Relaxed structures: Fm-3m Al(110) on Fm-3m K2PtCl6(110)

6 cells of Al(110) on 1 of K2PtCl6(110), with [1-1-1] along [1-10]; the film is strained by −0.8% and −0.8% in the plane and +1.0% along its normal. The learned potential PET-MAD placed the film on the substrate, for up to three pairs of terminations. DFT then relaxed up to 6 Å on each side of the interface, with the rest of the substrate held and the rest of the film rigid, and the same atoms of each slab alone.

The interface (Al54Cl36K12Pt6), relaxed in r2SCAN+rVV10:
108
Lattice="6.8319 0 0 0 9.6618 0 0 0 48" pbc="T T F"
Cl 1.736 4.824 7.008
Cl 5.087 4.83 6.997
Cl 3.419 2.498 8.63
Pt 3.416 4.833 8.611
Cl 3.412 7.169 8.62
K 6.831 2.625 8.777
K 0 7.041 8.779
Cl 1.632 0.001 10.332
Cl 1.792 4.832 10.299
Cl 5.046 4.836 10.293
Cl 5.198 9.658 10.336
Pt 0 0.001 12.003
Cl 6.831 2.329 12.028
K 3.414 2.425 12.032
K 3.415 7.236 12.031
Cl 0.002 7.335 12.031
Cl 1.645 0 13.656
Cl 5.187 0 13.656
Cl 1.771 4.831 13.782
Cl 5.061 4.831 13.782
K 0 2.415 15.427
Cl 3.416 2.504 15.427
Pt 3.416 4.831 15.427
K 0 7.246 15.427
Cl 3.416 7.158 15.427
Cl 1.771 4.831 17.072
Cl 5.061 4.831 17.072
Cl 1.645 0 17.198
Cl 5.187 0 17.198
Pt 0 0 18.843
Cl 0 2.327 18.843
K 3.416 2.415 18.843
K 3.416 7.246 18.843
Cl 0 7.335 18.843
Cl 1.645 0 20.488
Cl 5.187 0 20.488
Cl 1.771 4.831 20.614
Cl 5.061 4.831 20.614
K 0.022 2.432 22.08
K 6.777 7.264 22.1
Cl 3.346 7.179 22.243
Cl 3.485 2.481 22.262
Pt 3.409 4.829 22.278
Cl 1.707 4.777 23.914
Cl 5.054 4.871 23.987
Cl 1.572 0.373 24.151
Cl 5.277 9.339 24.376
K 3.208 7.174 25.356
K 3.505 2.439 25.466
Pt 0.213 9.28 25.834
Cl 6.038 3.011 27.345
Cl 2.034 9.449 27.298
Cl 2.166 4.807 27.383
Cl 5.665 8.255 27.409
Al 6.195 3.122 29.536
Al 1.78 4.774 29.568
Al 6.226 8.016 29.667
Al 1.707 9.595 29.658
Al 3.937 1.527 29.823
Al 4.018 6.39 29.839
Al 6.268 0.738 31.012
Al 1.64 2.402 30.987
Al 6.321 5.515 30.962
Al 1.678 7.188 30.991
Al 3.988 3.958 31.066
Al 3.966 8.793 31.108
Al 3.956 1.55 32.505
Al 6.252 3.152 32.479
Al 1.703 4.777 32.481
Al 3.993 6.374 32.51
Al 6.266 7.968 32.481
Al 1.682 9.609 32.483
Al 6.244 0.734 33.867
Al 1.69 2.361 33.866
Al 3.975 3.962 33.872
Al 6.259 5.563 33.868
Al 1.705 7.187 33.867
Al 3.976 8.792 33.877
Al 3.974 1.546 35.299
Al 6.252 3.156 35.299
Al 1.697 4.766 35.299
Al 3.974 6.377 35.299
Al 6.252 7.987 35.299
Al 1.697 9.597 35.299
Al 6.252 0.74 36.746
Al 1.697 2.35 36.746
Al 3.974 3.96 36.746
Al 6.252 5.571 36.746
Al 1.697 7.181 36.746
Al 3.974 8.791 36.746
Al 3.974 1.544 38.131
Al 6.251 3.154 38.131
Al 1.697 4.764 38.131
Al 3.974 6.375 38.131
Al 6.251 7.985 38.131
Al 1.697 9.595 38.131
Al 6.246 0.735 39.605
Al 1.692 2.345 39.605
Al 3.969 3.955 39.605
Al 6.246 5.566 39.605
Al 1.692 7.176 39.605
Al 3.969 8.786 39.605
Al 3.968 1.541 40.946
Al 6.245 3.151 40.946
Al 1.691 4.762 40.946
Al 3.968 6.372 40.946
Al 6.245 7.982 40.946
Al 1.691 9.593 40.946

The strained slab of Fm-3m Al(110) alone (Al54), relaxed in r2SCAN+rVV10:
54
Lattice="6.8319 0 0 0 9.6618 0 0 0 25.6" pbc="T T F"
Al 3.978 1.546 7.172
Al 6.255 3.156 7.172
Al 1.7 4.766 7.172
Al 3.977 6.377 7.172
Al 6.255 7.987 7.172
Al 1.7 9.597 7.172
Al 6.255 0.741 8.546
Al 1.7 2.351 8.546
Al 3.978 3.962 8.546
Al 6.255 5.572 8.546
Al 1.7 7.182 8.546
Al 3.978 8.793 8.546
Al 3.977 1.546 9.96
Al 6.255 3.157 9.96
Al 1.7 4.767 9.96
Al 3.977 6.377 9.96
Al 6.255 7.988 9.96
Al 1.7 9.598 9.96
Al 6.255 0.742 11.347
Al 1.701 2.352 11.347
Al 3.978 3.962 11.347
Al 6.255 5.573 11.347
Al 1.701 7.183 11.347
Al 3.978 8.793 11.347
Al 3.978 1.548 12.792
Al 6.256 3.158 12.792
Al 1.701 4.768 12.792
Al 3.978 6.379 12.792
Al 6.256 7.989 12.792
Al 1.701 9.599 12.792
Al 6.256 0.742 14.24
Al 1.701 2.352 14.24
Al 3.979 3.962 14.24
Al 6.256 5.572 14.24
Al 1.701 7.183 14.24
Al 3.979 8.793 14.24
Al 3.978 1.546 15.624
Al 6.256 3.156 15.624
Al 1.701 4.766 15.624
Al 3.978 6.376 15.624
Al 6.256 7.987 15.624
Al 1.701 9.597 15.624
Al 6.25 0.737 17.098
Al 1.696 2.347 17.098
Al 3.973 3.957 17.098
Al 6.25 5.567 17.098
Al 1.696 7.178 17.098
Al 3.973 8.788 17.098
Al 3.972 1.543 18.439
Al 6.25 3.153 18.439
Al 1.695 4.764 18.439
Al 3.972 6.374 18.439
Al 6.25 7.984 18.439
Al 1.695 9.595 18.439
